Relaxed structures from a DFT study of gaseous RhMe2; name: dimethylrhodium

They can include metastable forms and fragments. An ion may have rearranged or come apart. Learned potentials proposed many of the starting structures.

The neutral form of RhMe2 (2 C, 6 H and 1 Rh atoms, doublet), relaxed in ωB97X-D3(BJ):
9
pbc="F F F"
Rh 0.86 -0.379 0.902
C -1.001 0.29 1.086
H -1.104 1.309 0.7
H -1.234 0.295 2.163
H -1.716 -0.36 0.575
C 1.01 -0.294 -1.077
H 0.28 -0.946 -1.565
H 0.882 0.727 -1.448
H 2.023 -0.641 -1.336

The cation of RhMe2 (2 C, 6 H and 1 Rh atoms, charge +1, triplet), relaxed in ωB97X-D3(BJ):
9
pbc="F F F"
Rh 0.782 -0.355 0.822
C -1.061 0.31 1.124
H -1.118 1.323 0.72
H -1.191 0.292 2.212
H -1.743 -0.378 0.618
C 1.044 -0.301 -1.143
H 0.277 -0.935 -1.594
H 0.958 0.742 -1.456
H 2.052 -0.698 -1.303

The anion of RhMe2 (2 C, 6 H and 1 Rh atoms, charge -1, singlet), relaxed in ωB97X-D3(BJ):
9
pbc="F F F"
Rh 0.711 -0.313 0.881
C -1.143 0.36 1.055
H -1.271 1.38 0.662
H -1.366 0.391 2.142
H -1.887 -0.301 0.585
C 1.146 -0.362 -1.05
H 0.511 -1.059 -1.618
H 1.105 0.629 -1.528
H 2.193 -0.726 -1.128
